Relaxed point defects in CoIrP4 (P21)

Each is one defect in a periodic cell, named by the atoms that it adds and removes. Nearby atoms may have rearranged, and its site needn't be the most stable one. Unless it was free, the lattice is the bulk crystal's, which may come from another functional.

Ir in place of one P atom (Co12Ir13P47, charge +2), loosely relaxed in r2SCAN:
72
Lattice="1.1752 0 10.5936 7.9055 -5.6841 -5.2667 7.9055 5.6841 -5.2667" pbc="T T T"
Ir 13.249 -0.004 -8.103
P 12.639 -2.144 -7.504
P 12.999 0.75 -5.824
P 9.984 2.138 -5.577
P 10.051 -3.673 -5.521
Co 12.138 -2.824 -5.461
Co 9.426 0.087 -5.073
Co 15.035 0.013 -5.018
P 11.56 -0.696 -4.94
Ir 8.62 -2.183 -4.848
P 8.513 3.56 -4.712
P 6.126 -3.508 -3.335
P 6.098 2.179 -3.302
P 11.788 2.191 -3.315
P 8.819 -5.033 -2.969
P 8.825 0.692 -3
P 14.488 0.686 -2.978
Ir 5.34 -0.007 -2.825
Ir 11.013 0.009 -2.815
Ir 8.217 -2.882 -2.388
Ir 8.203 2.833 -2.417
P 4.752 -2.154 -2.255
P 10.395 -2.15 -2.251
P 10.396 3.522 -2.234
P 7.45 -0.673 -1.943
P 13.105 -0.659 -1.907
P 7.432 5.01 -1.913
P 5.084 0.73 -0.538
P 10.715 0.739 -0.524
P 7.707 -3.58 -0.282
P 7.705 2.104 -0.285
P 13.338 2.101 -0.271
Co 4.219 -2.816 -0.206
Co 9.869 -2.823 -0.19
Co 9.849 2.858 -0.19
Co 1.471 -0.018 0.229
Co 7.126 0.018 0.247
P 3.633 -0.74 0.34
P 9.263 -0.724 0.335
Co 12.766 0.01 0.259
P 14.919 -0.745 0.365
P 9.275 4.95 0.351
P 6.265 -2.104 0.592
P 11.896 -2.122 0.6
P 6.263 3.574 0.595
P 9.548 -3.498 1.99
P 3.897 2.187 1.976
P 9.537 2.185 1.968
P 6.585 0.683 2.301
P 12.25 0.695 2.3
Ir 3.1 -0.015 2.464
Ir 8.773 -0.003 2.478
Ir 8.762 5.667 2.479
Ir 5.98 -2.847 2.87
Ir 11.618 -2.843 2.929
Ir 5.977 2.832 2.897
Ir 11.646 2.842 2.878
P 8.179 -2.16 3.079
P 8.164 3.512 3.058
P 5.209 -0.666 3.367
P 10.862 -0.626 3.375
P 2.827 0.73 4.742
P 8.465 -4.985 4.753
P 8.489 0.721 4.792
P 5.469 2.101 5.027
Co 7.534 -2.871 5.082
Co 7.627 2.852 5.12
Co 4.875 0.019 5.534
P 7.023 -0.746 5.642
P 4.003 -2.115 5.869
P 4.332 0.684 7.588
P 2.952 -0.671 8.646

Ir in place of one P atom (Co12Ir13P47, charge +4), loosely relaxed in r2SCAN:
72
Lattice="1.1752 0 10.5936 7.9055 -5.6841 -5.2667 7.9055 5.6841 -5.2667" pbc="T T T"
Ir 13.28 -0.008 -8.101
P 12.627 -2.167 -7.554
P 12.969 0.725 -5.831
P 9.935 -3.572 -5.595
P 9.949 2.106 -5.591
Co 12.083 -2.837 -5.519
Co 9.361 0.017 -5.051
P 11.495 -0.739 -4.972
Co 14.961 -0.093 -5.03
P 8.499 3.573 -4.72
P 8.496 -2.127 -4.648
P 6.169 -3.492 -3.314
P 6.115 2.174 -3.347
P 11.779 2.158 -3.326
P 14.436 0.612 -2.953
P 8.813 0.675 -3.013
P 8.843 -4.998 -2.937
Ir 5.337 -0.008 -2.845
Ir 10.993 -0.021 -2.831
Ir 8.216 2.822 -2.436
Ir 8.218 -2.868 -2.269
P 4.755 -2.154 -2.27
P 10.407 3.513 -2.252
P 10.43 -2.162 -2.234
P 7.436 -0.652 -1.937
P 13.065 -0.698 -1.887
P 7.444 4.977 -1.936
P 5.057 0.739 -0.572
P 10.763 0.748 -0.55
P 7.71 2.115 -0.304
P 13.391 2.115 -0.28
Co 4.188 -2.815 -0.223
Co 10.022 -2.76 -0.179
Co 9.87 2.851 -0.204
Co 1.452 0.022 0.214
Co 7.12 0.032 0.234
Co 12.824 0.023 0.249
Ir 7.724 -3.529 0.263
P 3.585 -0.725 0.297
P 9.299 4.926 0.328
P 9.339 -0.695 0.35
P 14.959 -0.734 0.359
P 6.148 -1.989 0.543
P 12.025 -2.079 0.571
P 6.219 3.52 0.553
P 3.873 2.16 1.94
P 9.406 -3.501 2.002
P 9.552 2.186 1.965
P 6.592 0.689 2.288
P 12.267 0.688 2.296
Ir 3.104 -0.017 2.436
Ir 8.733 5.664 2.445
Ir 8.777 0.001 2.471
Ir 5.982 -2.879 2.844
Ir 11.606 -2.838 2.811
Ir 5.963 2.827 2.857
Ir 11.649 2.831 2.871
P 8.159 3.51 3.043
P 8.151 -2.109 3.118
P 5.206 -0.668 3.343
P 10.875 -0.655 3.362
P 2.859 0.716 4.728
P 8.5 -4.96 4.759
P 8.491 0.739 4.761
P 5.507 2.087 4.992
Co 7.628 -2.836 5.117
Co 7.63 2.857 5.082
Co 4.896 0.001 5.512
P 7.036 -0.736 5.623
P 4.025 -2.109 5.838
P 4.326 0.688 7.545
P 2.948 -0.658 8.629

Ir in place of one P atom (Co12Ir13P47, charge -2), loosely relaxed in r2SCAN:
72
Lattice="1.1752 0 10.5936 7.9055 -5.6841 -5.2667 7.9055 5.6841 -5.2667" pbc="T T T"
Ir 13.255 -0.002 -8.097
P 12.671 -2.16 -7.508
P 12.996 0.74 -5.814
P 9.987 2.141 -5.567
P 10.033 -3.582 -5.545
Co 9.449 0.103 -5.067
Co 15.043 0.006 -5.015
Ir 8.526 -2.208 -4.885
P 11.55 -0.717 -4.944
P 8.511 3.568 -4.7
P 6.124 -3.496 -3.325
P 6.125 2.189 -3.324
P 11.777 2.187 -3.301
P 8.819 -5.018 -2.985
P 8.826 0.674 -3.012
P 14.481 0.685 -2.975
Ir 5.355 -0.004 -2.823
Ir 11.012 0.004 -2.814
Ir 8.184 -2.891 -2.354
Ir 8.219 2.825 -2.409
P 10.341 -2.163 -2.333
P 4.751 -2.154 -2.25
P 10.403 3.526 -2.229
P 7.454 -0.678 -1.937
P 13.101 -0.67 -1.905
P 7.443 5.01 -1.918
P 5.094 0.736 -0.546
P 10.715 0.719 -0.533
P 7.715 -3.579 -0.26
P 7.724 2.104 -0.28
P 13.306 2.097 -0.285
Co 4.215 -2.805 -0.208
Co 9.861 -2.828 -0.174
Co 4.29 2.859 -0.21
Co 9.852 2.862 -0.182
Co 1.474 0.005 0.22
Co 7.135 0.013 0.248
P 3.62 -0.722 0.335
Co 12.757 0.002 0.263
P 9.275 -0.742 0.36
P 14.918 -0.741 0.364
P 9.278 4.957 0.356
P 6.273 -2.112 0.599
P 11.916 -2.123 0.594
P 6.288 3.562 0.604
P 3.888 2.183 1.943
P 9.545 -3.492 2.011
P 9.542 2.182 1.988
P 6.589 0.676 2.296
P 12.243 0.683 2.304
Ir 3.109 -0.009 2.467
Ir 8.769 -0.005 2.487
Ir 8.763 5.677 2.484
Ir 5.948 -2.851 2.848
Ir 11.666 -2.849 2.874
Ir 5.985 2.827 2.879
Ir 11.645 2.848 2.885
P 8.166 3.523 3.065
P 8.181 -2.166 3.154
P 5.206 -0.664 3.368
P 10.865 -0.659 3.414
P 2.827 0.742 4.745
P 8.439 -4.946 4.763
P 8.509 0.719 4.779
P 5.468 2.102 5.001
Co 7.433 -2.897 5.104
Co 7.625 2.857 5.106
Co 4.881 0.017 5.525
P 7.065 -0.766 5.657
P 3.994 -2.113 5.864
P 4.35 0.693 7.574
P 2.961 -0.647 8.645

Ir in place of one P atom (Co12Ir13P47, charge -4), loosely relaxed in r2SCAN:
72
Lattice="1.1752 0 10.5936 7.9055 -5.6841 -5.2667 7.9055 5.6841 -5.2667" pbc="T T T"
Ir 13.245 -0.002 -8.077
P 12.669 -2.16 -7.501
P 12.993 0.754 -5.809
P 10.051 -3.657 -5.561
P 9.997 2.16 -5.586
Ir 8.497 -2.159 -5.332
Co 15.046 0.02 -5.056
Co 9.478 0.151 -5.066
P 11.546 -0.705 -4.947
P 8.522 3.57 -4.717
P 6.102 -3.498 -3.316
P 6.126 2.183 -3.31
P 11.785 2.193 -3.3
P 8.819 -4.996 -3.038
P 8.83 0.691 -3.034
P 14.478 0.696 -3.008
Ir 5.364 0.001 -2.787
Ir 11.01 0.007 -2.813
Ir 16.66 0.004 -2.783
Ir 8.178 -2.868 -2.469
Ir 8.229 2.841 -2.423
P 10.35 -2.161 -2.318
P 4.743 -2.148 -2.241
P 10.408 3.532 -2.229
P 7.472 -0.672 -1.985
P 7.451 5.029 -1.953
P 13.101 -0.668 -1.932
P 5.088 0.73 -0.537
P 10.701 0.714 -0.536
P 7.741 -3.557 -0.343
P 7.722 2.104 -0.299
P 13.289 2.091 -0.317
Co 4.226 -2.8 -0.196
Co 9.876 -2.829 -0.18
Co 4.278 2.854 -0.207
Co 9.837 2.867 -0.188
Co 1.483 -0.022 0.197
Co 7.133 0.011 0.212
Co 12.731 -0.01 0.236
P 3.624 -0.733 0.337
P 9.263 4.965 0.344
P 14.899 -0.75 0.375
P 9.263 -0.743 0.353
P 6.304 -2.107 0.564
P 11.924 -2.129 0.587
P 6.286 3.567 0.572
P 3.866 2.191 1.947
P 9.549 -3.49 1.994
P 9.527 2.19 1.992
P 6.583 0.679 2.264
P 12.234 0.682 2.281
Ir 3.1 -0.003 2.467
Ir 8.762 0.006 2.487
Ir 5.953 -2.846 2.806
Ir 5.974 2.834 2.83
Ir 11.639 2.856 2.847
Ir 11.667 -2.857 2.877
P 8.153 3.528 3.076
P 8.249 -2.181 3.217
P 5.213 -0.663 3.333
P 10.837 -0.655 3.439
P 2.813 0.742 4.733
P 8.413 -4.944 4.781
P 8.509 0.708 4.799
P 5.466 2.104 4.973
Co 7.633 2.858 5.131
Co 7.369 -2.949 5.184
Co 4.833 0.027 5.469
P 7.074 -0.78 5.683
P 3.978 -2.111 5.83
P 4.35 0.682 7.533
P 2.96 -0.644 8.611

Ir in place of one P atom (Co12Ir13P47, charge +3, atomic moments summing to 1 μB), loosely relaxed in r2SCAN:
72
Lattice="1.1752 0 10.5936 7.9055 -5.6841 -5.2667 7.9055 5.6841 -5.2667" pbc="T T T"
Ir 13.272 -0.006 -8.105
P 12.626 -2.165 -7.555
P 12.983 0.724 -5.835
P 9.934 -3.573 -5.594
P 9.944 2.111 -5.593
Co 12.084 -2.837 -5.518
Co 9.362 0.016 -5.051
P 11.501 -0.734 -4.973
Co 14.966 -0.106 -5.009
P 8.495 -2.124 -4.652
P 8.497 3.576 -4.711
P 6.167 -3.491 -3.315
P 6.118 2.178 -3.346
P 11.781 2.164 -3.337
P 14.444 0.614 -2.965
P 8.82 0.678 -3.01
P 8.833 -4.996 -2.94
Ir 5.344 -0.003 -2.84
Ir 11.003 -0.017 -2.836
Ir 8.218 2.825 -2.434
Ir 8.22 -2.855 -2.3
P 4.752 -2.15 -2.266
P 10.408 3.512 -2.25
P 10.434 -2.158 -2.238
P 7.446 -0.654 -1.928
P 13.073 -0.693 -1.893
P 7.446 4.991 -1.931
P 5.055 0.737 -0.567
P 10.762 0.748 -0.551
P 7.71 2.112 -0.304
P 13.388 2.115 -0.282
Co 4.177 -2.813 -0.228
Co 10.036 -2.761 -0.193
Co 9.867 2.847 -0.205
Co 1.45 0.024 0.219
Co 7.12 0.033 0.233
Co 12.822 0.023 0.247
Ir 7.744 -3.524 0.259
P 3.578 -0.722 0.298
P 9.327 -0.696 0.341
P 9.288 4.924 0.328
P 14.953 -0.737 0.359
P 12.026 -2.081 0.569
P 6.144 -2.006 0.552
P 6.224 3.518 0.56
P 3.871 2.159 1.943
P 9.405 -3.506 2.011
P 9.55 2.185 1.958
P 6.586 0.684 2.287
P 12.262 0.69 2.292
Ir 3.103 -0.02 2.438
Ir 8.771 -0.001 2.468
Ir 8.737 5.654 2.454
Ir 5.984 -2.876 2.845
Ir 11.603 -2.84 2.811
Ir 5.963 2.823 2.859
Ir 11.648 2.833 2.868
P 8.16 3.504 3.046
P 8.148 -2.112 3.119
P 5.205 -0.674 3.346
P 10.871 -0.653 3.359
P 2.853 0.715 4.726
P 8.495 -4.959 4.761
P 8.491 0.739 4.759
P 5.507 2.085 4.995
Co 7.625 -2.831 5.119
Co 7.629 2.855 5.083
Co 4.894 -0.002 5.513
P 7.038 -0.732 5.63
P 4.025 -2.113 5.846
P 4.33 0.683 7.547
P 2.952 -0.663 8.633

Ir in place of one P atom (Co12Ir13P47, charge +1, atomic moments summing to 0.8 μB), loosely relaxed in r2SCAN:
72
Lattice="1.1752 0 10.5936 7.9055 -5.6841 -5.2667 7.9055 5.6841 -5.2667" pbc="T T T"
Ir 13.251 -0.006 -8.099
P 12.648 -2.152 -7.51
P 12.996 0.745 -5.819
P 9.98 2.141 -5.576
P 10.034 -3.655 -5.548
Co 12.135 -2.827 -5.468
Co 9.427 0.092 -5.071
Co 15.036 0.011 -5.016
P 11.554 -0.705 -4.941
Ir 8.614 -2.179 -4.827
P 8.506 3.558 -4.703
P 6.125 -3.505 -3.329
P 6.111 2.183 -3.315
P 11.786 2.19 -3.309
P 8.82 -5.026 -2.971
P 8.827 0.689 -3
P 14.486 0.684 -2.974
Ir 5.345 -0.005 -2.829
Ir 11.012 0.004 -2.817
Ir 8.208 -2.88 -2.374
Ir 8.213 2.831 -2.411
P 4.75 -2.154 -2.256
P 10.389 -2.155 -2.255
P 10.401 3.525 -2.231
P 7.449 -0.67 -1.937
P 13.102 -0.663 -1.902
P 7.437 5.01 -1.914
P 5.083 0.732 -0.543
P 10.72 0.733 -0.529
P 7.706 -3.58 -0.272
P 7.71 2.105 -0.283
P 13.34 2.098 -0.267
Co 4.217 -2.815 -0.206
Co 9.866 -2.824 -0.187
Co 9.853 2.858 -0.187
Co 1.47 -0.009 0.229
Co 7.126 0.017 0.247
P 3.63 -0.736 0.337
P 9.269 -0.728 0.345
Co 12.771 0.006 0.264
P 14.92 -0.745 0.368
P 9.276 4.95 0.352
P 6.263 -2.107 0.597
P 11.905 -2.122 0.601
P 6.266 3.57 0.599
P 9.545 -3.5 1.988
P 3.893 2.185 1.968
P 9.539 2.184 1.974
P 6.584 0.683 2.298
P 12.249 0.691 2.303
Ir 3.101 -0.011 2.461
Ir 8.769 -0.004 2.478
Ir 8.763 5.671 2.478
Ir 5.972 -2.849 2.876
Ir 11.632 -2.846 2.91
Ir 5.979 2.832 2.888
Ir 11.646 2.841 2.882
P 8.172 -2.162 3.076
P 8.163 3.519 3.058
P 5.205 -0.665 3.367
P 10.861 -0.637 3.385
P 2.826 0.731 4.742
P 8.461 -4.981 4.755
P 8.488 0.725 4.777
P 5.469 2.102 5.013
Co 7.536 -2.87 5.081
Co 7.62 2.854 5.112
Co 4.878 0.017 5.533
P 7.028 -0.743 5.64
P 4.004 -2.115 5.87
P 4.336 0.686 7.582
P 2.957 -0.667 8.645

Ir in place of one P atom (Co12Ir13P47, charge -1, atomic moments summing to 1 μB), loosely relaxed in r2SCAN:
72
Lattice="1.1752 0 10.5936 7.9055 -5.6841 -5.2667 7.9055 5.6841 -5.2667" pbc="T T T"
Ir 13.253 -0.004 -8.097
P 12.663 -2.159 -7.512
P 12.996 0.742 -5.814
P 10.02 -3.606 -5.56
P 9.983 2.144 -5.572
Co 9.44 0.102 -5.068
Co 15.041 0.006 -5.014
P 11.55 -0.714 -4.944
Ir 8.576 -2.188 -4.826
P 8.506 3.563 -4.698
P 6.127 -3.498 -3.321
P 6.121 2.187 -3.326
P 11.777 2.185 -3.304
P 8.819 -5.017 -2.976
P 8.825 0.68 -3.006
P 14.481 0.682 -2.973
Ir 5.349 -0.004 -2.829
Ir 11.007 -0.002 -2.816
Ir 8.215 2.828 -2.405
Ir 8.192 -2.887 -2.346
P 4.751 -2.153 -2.252
P 10.36 -2.165 -2.294
P 10.401 3.524 -2.232
P 7.448 -0.673 -1.934
P 13.1 -0.671 -1.903
P 7.44 5.01 -1.916
P 5.088 0.735 -0.548
P 10.721 0.722 -0.532
P 7.71 -3.581 -0.255
P 7.72 2.104 -0.279
P 13.329 2.098 -0.278
Co 4.214 -2.808 -0.209
Co 9.864 -2.828 -0.176
Co 4.259 2.856 -0.209
Co 9.855 2.86 -0.186
Co 1.47 0.004 0.226
Co 7.132 0.013 0.247
P 3.623 -0.727 0.332
Co 12.768 0.003 0.264
P 9.275 -0.74 0.357
P 14.921 -0.742 0.367
P 9.278 4.953 0.353
P 6.266 -2.11 0.6
P 11.915 -2.121 0.601
P 6.278 3.564 0.601
P 3.887 2.183 1.95
P 9.542 -3.496 2.004
P 9.542 2.182 1.983
P 6.586 0.676 2.295
P 12.245 0.687 2.304
Ir 3.104 -0.009 2.459
Ir 8.768 -0.005 2.482
Ir 8.763 5.674 2.48
Ir 5.953 -2.853 2.856
Ir 11.659 -2.85 2.885
Ir 5.984 2.826 2.878
Ir 11.647 2.847 2.883
P 8.169 -2.166 3.118
P 8.165 3.523 3.06
P 5.201 -0.667 3.364
P 10.865 -0.652 3.403
P 2.827 0.736 4.743
P 8.451 -4.96 4.758
P 8.5 0.726 4.771
P 5.468 2.104 5
Co 7.49 -2.882 5.095
Co 7.618 2.857 5.105
Co 4.884 0.018 5.527
P 7.048 -0.749 5.647
P 4.001 -2.115 5.865
P 4.345 0.691 7.574
P 2.96 -0.653 8.645

Ir in place of one P atom (Co12Ir13P47, charge -3, atomic moments summing to 0.9 μB), loosely relaxed in r2SCAN:
72
Lattice="1.1752 0 10.5936 7.9055 -5.6841 -5.2667 7.9055 5.6841 -5.2667" pbc="T T T"
Ir 13.245 -0.002 -8.092
P 12.662 -2.157 -7.508
P 12.996 0.751 -5.816
P 9.99 2.159 -5.578
P 10.079 -3.672 -5.538
Ir 8.522 -2.186 -5.356
Co 9.476 0.148 -5.061
P 11.55 -0.708 -4.95
Co 15.05 0.022 -5.046
P 8.511 3.569 -4.714
P 6.106 -3.495 -3.329
P 6.119 2.187 -3.326
P 11.778 2.193 -3.31
P 8.82 -4.997 -3.034
P 8.828 0.691 -3.029
P 14.48 0.696 -3.001
Ir 5.355 -0.002 -2.818
Ir 11.01 0.005 -2.819
Ir 16.662 0 -2.79
Ir 8.187 -2.867 -2.463
Ir 8.218 2.839 -2.421
P 4.74 -2.153 -2.255
P 10.352 -2.159 -2.323
P 10.402 3.531 -2.237
P 7.462 -0.673 -1.983
P 13.101 -0.663 -1.919
P 7.446 5.029 -1.948
P 5.093 0.729 -0.55
P 10.705 0.72 -0.542
P 7.734 -3.556 -0.338
P 7.72 2.107 -0.296
P 13.282 2.096 -0.312
Co 4.22 -2.8 -0.212
Co 9.869 -2.827 -0.192
Co 4.287 2.853 -0.211
Co 9.839 2.871 -0.193
Co 1.486 -0.025 0.206
Co 7.132 0.013 0.218
P 3.63 -0.735 0.331
P 9.266 -0.74 0.349
Co 12.739 -0.003 0.252
P 9.27 4.964 0.343
P 14.906 -0.741 0.366
P 6.295 -2.106 0.57
P 11.916 -2.123 0.602
P 6.29 3.569 0.586
P 3.88 2.19 1.948
P 9.541 -3.488 1.986
P 9.529 2.187 1.978
P 6.587 0.678 2.277
P 12.234 0.68 2.294
Ir 3.105 -0.006 2.459
Ir 8.764 0.003 2.478
Ir 5.941 -2.85 2.811
Ir 11.653 -2.852 2.896
Ir 5.978 2.832 2.858
Ir 11.635 2.85 2.862
P 8.158 3.528 3.064
P 8.237 -2.178 3.205
P 5.211 -0.665 3.348
P 10.826 -0.653 3.45
P 2.819 0.742 4.728
P 8.427 -4.933 4.772
P 8.512 0.711 4.79
P 5.463 2.106 4.989
Co 7.621 2.863 5.11
Co 7.369 -2.94 5.163
Co 4.849 0.029 5.499
P 7.078 -0.786 5.668
P 3.979 -2.112 5.841
P 4.344 0.688 7.554
P 2.956 -0.65 8.622

P in place of one Co atom (Co11Ir12P49, charge +2), relaxed in r2SCAN:
72
Lattice="1.1752 0 10.5936 7.9055 -5.6841 -5.2667 7.9055 5.6841 -5.2667" pbc="T T T"
Ir 13.261 -0.009 -8.11
P 12.649 -2.156 -7.525
P 12.993 0.726 -5.821
P 9.944 -3.428 -5.558
P 9.964 2.112 -5.562
Co 12.1 -2.826 -5.469
Co 9.369 0.027 -5.04
Co 15.041 0.006 -5.03
P 11.527 -0.726 -4.941
P 8.47 -2.073 -4.696
P 8.429 3.438 -4.684
P 6.13 -3.503 -3.33
P 6.118 2.174 -3.323
P 11.789 2.164 -3.296
P 8.829 0.673 -2.984
P 14.462 0.673 -3
P 8.871 -5.018 -2.948
Ir 5.352 -0.018 -2.824
Ir 11.009 -0.018 -2.816
Ir 8.232 -2.85 -2.42
Ir 8.229 2.83 -2.409
P 4.755 -2.169 -2.253
P 10.415 -2.166 -2.235
P 10.428 3.515 -2.22
P 7.451 -0.677 -1.911
P 13.099 -0.677 -1.908
P 7.455 5.017 -1.93
P 5.091 0.748 -0.566
P 10.728 0.724 -0.536
P 7.729 -3.586 -0.301
P 7.722 2.101 -0.282
P 13.351 2.106 -0.269
Co 4.219 -2.823 -0.192
Co 9.868 -2.836 -0.192
Co 9.863 2.85 -0.189
P 1.106 0.089 0.174
P 14.876 -0.758 0.348
P 9.289 -0.739 0.346
Co 7.145 0.009 0.251
Co 12.771 0.01 0.264
P 9.283 4.939 0.324
P 3.89 -0.78 0.463
P 6.29 -2.123 0.611
P 11.92 -2.118 0.605
P 6.264 3.568 0.588
P 9.537 -3.501 1.969
P 3.89 2.173 1.967
P 9.549 2.174 1.977
P 6.606 0.681 2.3
P 12.251 0.686 2.312
Ir 8.754 5.671 2.443
Ir 3.188 -0.033 2.476
Ir 8.779 -0.012 2.472
Ir 5.984 -2.862 2.875
Ir 11.633 -2.858 2.89
Ir 5.982 2.825 2.871
Ir 11.646 2.838 2.905
P 8.165 -2.158 3.047
P 8.156 3.512 3.025
P 5.257 -0.681 3.396
P 10.871 -0.654 3.386
P 8.27 -4.93 4.641
P 2.851 0.724 4.749
P 8.481 0.719 4.753
P 5.462 2.098 4.996
Co 7.59 -2.819 5.093
Co 7.604 2.843 5.087
Co 4.898 0.011 5.534
P 7.023 -0.735 5.634
P 4.013 -2.12 5.875
P 4.353 0.695 7.563
P 2.953 -0.669 8.505

P in place of one Co atom (Co11Ir12P49, charge +4), loosely relaxed in r2SCAN:
72
Lattice="1.1752 0 10.5936 7.9055 -5.6841 -5.2667 7.9055 5.6841 -5.2667" pbc="T T T"
Ir 13.261 -0.007 -8.105
P 12.649 -2.152 -7.524
P 12.996 0.721 -5.818
P 9.943 -3.398 -5.567
P 9.985 2.09 -5.565
Co 12.09 -2.843 -5.47
Co 9.374 0.018 -5.043
Co 15.043 0.007 -5.024
P 11.533 -0.735 -4.93
P 8.448 -2.079 -4.673
P 8.404 3.394 -4.684
P 6.13 -3.5 -3.324
P 6.116 2.184 -3.33
P 11.797 2.158 -3.295
P 8.837 0.674 -2.979
P 14.463 0.673 -2.997
P 8.888 -5.004 -2.889
Ir 5.355 -0.012 -2.829
Ir 11.012 -0.021 -2.815
Ir 8.233 -2.843 -2.404
Ir 8.238 2.843 -2.421
P 4.762 -2.164 -2.247
P 10.42 -2.166 -2.229
P 10.444 3.51 -2.218
P 7.451 -0.665 -1.907
P 13.098 -0.675 -1.908
P 7.439 5.016 -1.915
P 5.1 0.744 -0.565
P 10.726 0.723 -0.539
P 7.726 -3.583 -0.284
P 7.727 2.099 -0.288
P 13.36 2.097 -0.262
Co 4.218 -2.831 -0.195
Co 9.87 -2.833 -0.186
Co 9.863 2.849 -0.194
P 14.858 -0.756 0.347
P 9.289 -0.74 0.349
Co 7.146 0.012 0.251
Co 12.765 0.011 0.263
P 1.05 0.111 0.264
P 9.264 4.934 0.296
P 3.908 -0.783 0.469
P 6.286 -2.121 0.618
P 11.92 -2.107 0.6
P 6.257 3.562 0.585
P 9.533 -3.499 1.973
P 3.888 2.17 1.97
P 9.548 2.166 1.974
P 6.612 0.687 2.303
P 12.247 0.679 2.3
Ir 3.196 -0.037 2.479
Ir 8.782 -0.012 2.473
Ir 8.778 5.663 2.454
Ir 5.987 -2.858 2.886
Ir 11.63 -2.853 2.887
Ir 5.982 2.828 2.872
Ir 11.646 2.845 2.915
P 8.158 3.508 3.022
P 8.166 -2.158 3.052
P 5.259 -0.675 3.384
P 10.867 -0.65 3.382
P 8.255 -4.934 4.647
P 8.488 0.717 4.75
P 2.844 0.73 4.764
P 5.46 2.106 4.998
Co 7.588 -2.817 5.095
Co 7.6 2.853 5.084
Co 4.883 0.016 5.524
P 7.031 -0.733 5.637
P 4.009 -2.126 5.848
P 4.383 0.725 7.559
P 2.959 -0.71 8.296

P in place of one Co atom (Co11Ir12P49, charge +3, atomic moments summing to 0.7 μB), relaxed in r2SCAN:
72
Lattice="1.1752 0 10.5936 7.9055 -5.6841 -5.2667 7.9055 5.6841 -5.2667" pbc="T T T"
Ir 13.261 -0.007 -8.107
P 12.65 -2.154 -7.524
P 12.994 0.725 -5.82
P 9.943 -3.41 -5.562
P 9.974 2.102 -5.565
Co 12.096 -2.835 -5.47
Co 9.37 0.022 -5.042
Co 15.043 0.005 -5.028
P 11.53 -0.73 -4.938
P 8.457 -2.074 -4.684
P 8.416 3.413 -4.685
P 6.13 -3.501 -3.328
P 6.118 2.179 -3.325
P 11.792 2.162 -3.297
P 8.834 0.673 -2.981
P 14.462 0.674 -3
P 8.882 -5.012 -2.918
Ir 5.355 -0.015 -2.828
Ir 11.012 -0.019 -2.818
Ir 8.234 -2.85 -2.413
Ir 8.237 2.837 -2.417
P 4.757 -2.166 -2.252
P 10.418 -2.166 -2.231
P 10.438 3.513 -2.217
P 7.452 -0.673 -1.91
P 13.099 -0.676 -1.908
P 7.446 5.014 -1.923
P 5.096 0.746 -0.567
P 10.727 0.724 -0.538
P 7.727 -3.585 -0.292
P 7.724 2.101 -0.287
P 13.355 2.103 -0.268
Co 4.217 -2.825 -0.194
Co 9.868 -2.834 -0.189
Co 9.863 2.85 -0.191
P 1.082 0.101 0.216
P 14.867 -0.757 0.348
P 9.289 -0.739 0.349
Co 7.146 0.011 0.25
Co 12.767 0.011 0.264
P 9.275 4.937 0.314
P 3.897 -0.78 0.465
P 6.288 -2.121 0.613
P 11.92 -2.112 0.602
P 6.261 3.564 0.588
P 9.536 -3.502 1.972
P 3.889 2.172 1.969
P 9.548 2.17 1.975
P 6.609 0.685 2.301
P 12.249 0.682 2.306
Ir 8.763 5.666 2.449
Ir 3.193 -0.034 2.479
Ir 8.779 -0.012 2.474
Ir 5.987 -2.859 2.877
Ir 11.632 -2.856 2.889
Ir 5.981 2.826 2.873
Ir 11.646 2.839 2.908
P 8.166 -2.159 3.048
P 8.156 3.509 3.023
P 5.259 -0.679 3.39
P 10.868 -0.653 3.383
P 8.263 -4.932 4.644
P 2.846 0.728 4.759
P 8.483 0.719 4.752
P 5.461 2.102 4.999
Co 7.589 -2.818 5.092
Co 7.602 2.848 5.085
Co 4.889 0.013 5.529
P 7.025 -0.734 5.633
P 4.011 -2.125 5.865
P 4.367 0.707 7.561
P 2.956 -0.686 8.419

P in place of one Ir atom (Co12Ir11P49, charge +4), relaxed in r2SCAN:
72
Lattice="1.1752 0 10.5936 7.9055 -5.6841 -5.2667 7.9055 5.6841 -5.2667" pbc="T T T"
Ir 13.265 0 -8.111
P 12.657 -2.15 -7.52
P 12.971 0.729 -5.832
P 9.91 -3.594 -5.587
P 9.933 2.093 -5.591
Co 12.094 -2.855 -5.467
Co 12.08 2.848 -5.476
P 11.505 -0.736 -4.952
Co 9.365 0.008 -5.047
Co 15.032 0.016 -5.04
P 8.49 -2.113 -4.707
P 8.487 3.565 -4.729
P 6.119 -3.498 -3.344
P 6.133 2.176 -3.321
P 11.81 2.157 -3.348
P 8.729 -5.006 -3.122
P 8.824 0.677 -3.009
P 14.487 0.685 -2.994
Ir 5.337 -0.019 -2.837
Ir 11.01 -0.019 -2.814
Ir 8.247 -2.878 -2.427
Ir 8.245 2.853 -2.435
P 4.735 -2.166 -2.259
P 10.441 3.413 -2.251
P 10.408 -2.17 -2.223
P 7.441 -0.677 -1.931
P 13.118 -0.661 -1.9
P 7.469 5.021 -1.928
P 5.061 0.712 -0.533
P 10.743 0.714 -0.533
P 7.698 -3.575 -0.301
P 7.716 2.093 -0.308
P 13.371 2.101 -0.274
Co 9.866 -2.839 -0.173
Co 9.885 2.865 -0.208
Co 1.385 0.013 0.165
Co 7.121 0.002 0.237
P 3.514 -0.733 0.268
P 14.917 -0.738 0.343
Co 12.787 0.015 0.262
P 9.212 4.901 0.285
P 9.277 -0.734 0.355
P 6.249 -2.122 0.567
P 11.927 -2.095 0.625
P 6.259 3.551 0.569
P 3.93 2.29 1.934
P 9.549 -3.473 1.999
P 9.534 2.167 1.97
P 6.593 0.682 2.286
P 12.253 0.681 2.311
P 3.376 -0.121 2.384
Ir 8.763 -0.012 2.475
Ir 5.972 -2.858 2.865
Ir 11.649 -2.845 2.91
Ir 5.974 2.819 2.874
Ir 11.633 2.829 2.884
P 8.158 3.526 3.033
P 8.148 -2.146 3.06
P 5.267 -0.661 3.426
P 10.868 -0.661 3.386
P 8.444 -4.945 4.717
P 8.49 0.735 4.754
P 5.473 2.132 5.018
Co 7.606 -2.825 5.085
P 2.792 0.783 5.128
Co 7.61 2.857 5.093
Co 4.828 0.035 5.532
P 7.05 -0.734 5.644
P 4.014 -2.134 5.88
P 4.34 0.701 7.616
Ir 0.874 -0.001 7.699
P 2.924 -0.679 8.604
